Relaxed point defects in Ti3Sn2O10 (Cmm2)

Each is one defect in a periodic cell, named by the atoms that it adds and removes. Nearby atoms may have rearranged, and its site needn't be the most stable one. Unless it was free, the lattice is the bulk crystal's, which may come from another functional.

One O vacancy (O79Sn16Ti24), relaxed in r2SCAN:
119
Lattice="6.5914 -6.5968 0 -6.5914 -6.5968 0 0 -13.1936 -15.2957" pbc="T T T"
Ti 0 -13.445 -15.135
Ti 0 -23.198 -13.918
O -3.298 -21.83 -13.875
O 3.298 -21.83 -13.875
O 0 -21.126 -13.869
Ti -3.296 -19.7 -13.889
Ti 3.296 -19.7 -13.889
O 0 -18.565 -13.871
O -3.283 -17.793 -13.876
O 3.283 -17.793 -13.876
Ti 0 -16.705 -13.879
O 0 -11.972 -13.852
O 0 -14.547 -13.777
O -1.981 -19.809 -12.444
O 1.981 -19.809 -12.444
O -5.269 -16.521 -12.44
O -1.321 -16.528 -12.439
O 1.321 -16.528 -12.439
O 5.269 -16.521 -12.44
Ti -3.3 -16.43 -12.357
Ti 3.3 -16.43 -12.357
O -1.976 -13.196 -12.429
O 1.976 -13.196 -12.429
Ti 0 -19.809 -12.348
Ti 0 -13.157 -12.254
O 0 -18.569 -10.875
Sn 0 -16.505 -10.873
O -3.293 -15.255 -10.863
O 3.293 -15.255 -10.863
Sn -3.296 -13.194 -10.867
Sn 3.296 -13.194 -10.867
Sn 0 -9.895 -10.879
O 0 -21.038 -10.845
O -3.292 -17.731 -10.842
O 3.292 -17.731 -10.842
O 0 -14.44 -10.824
O 0 -11.951 -10.829
Ti 0 -19.834 -9.284
Ti -3.293 -16.556 -9.305
Ti 3.293 -16.556 -9.305
O -1.335 -16.492 -9.315
O 1.335 -16.492 -9.315
O -4.632 -13.191 -9.317
O -1.957 -13.19 -9.31
O 1.957 -13.19 -9.31
O 4.632 -13.191 -9.317
O -1.34 -9.893 -9.323
O 1.34 -9.893 -9.323
Ti 0 -13.232 -9.224
O 0 -18.529 -7.786
Sn 0 -16.474 -7.755
O -3.287 -15.244 -7.791
O 3.287 -15.244 -7.791
O 0 -14.423 -7.776
Sn -3.297 -13.184 -7.756
Sn 3.297 -13.184 -7.756
O 0 -11.941 -7.771
O -3.303 -11.127 -7.794
O 3.303 -11.127 -7.794
Sn 0 -9.871 -7.77
O 0 -7.815 -7.811
Ti -3.283 -9.796 -6.258
Ti 3.283 -9.796 -6.258
O -1.309 -16.448 -6.178
O 1.309 -16.448 -6.178
O -4.613 -13.18 -6.191
O -1.975 -13.185 -6.188
O 1.975 -13.185 -6.188
O 4.613 -13.18 -6.191
Ti 0 -13.101 -6.181
O -1.326 -9.857 -6.215
O 1.326 -9.857 -6.215
Ti 0 -6.456 -6.223
O 0 -11.823 -4.833
O -3.304 -11.205 -4.803
O 3.304 -11.205 -4.803
Ti 0 -9.763 -4.754
O -3.31 -8.574 -4.809
O 3.31 -8.574 -4.809
O 0 -7.877 -4.81
O 0 -5.272 -4.792
Ti 0 -16.316 -4.742
O 0 -14.427 -4.704
Ti -3.292 -13.113 -4.746
Ti 3.292 -13.113 -4.746
O -1.278 -9.85 -3.3
O 1.278 -9.85 -3.3
O -2.04 -13.175 -3.23
O 2.04 -13.175 -3.23
O -5.336 -9.879 -3.23
Sn -3.306 -9.886 -3.202
Sn 3.306 -9.886 -3.202
O 5.336 -9.879 -3.23
O -2.032 -6.618 -3.238
Sn 0 -6.61 -3.176
O 2.032 -6.618 -3.238
Sn 0 -12.972 -3.07
Sn 0 -10.18 -1.668
O -3.29 -11.16 -1.578
O 3.29 -11.16 -1.578
O -3.302 -8.638 -1.556
O 3.302 -8.638 -1.556
O 0 -7.978 -1.561
Sn -3.288 -6.6 -1.608
Sn 3.288 -6.6 -1.608
O 0 -5.375 -1.552
Sn 0 -3.321 -1.611
O 0 -14.4 -1.529
Ti 0 -6.806 -0.062
O -1.309 -9.977 -0.023
O 1.309 -9.977 -0.023
Ti -3.298 -9.875 -0.012
Ti 3.298 -9.875 -0.012
O -4.638 -6.577 -0.026
O -1.987 -6.634 -0.008
O 1.987 -6.634 -0.008
O 4.638 -6.577 -0.026
O -1.305 -3.308 -0.015
O 1.305 -3.308 -0.015
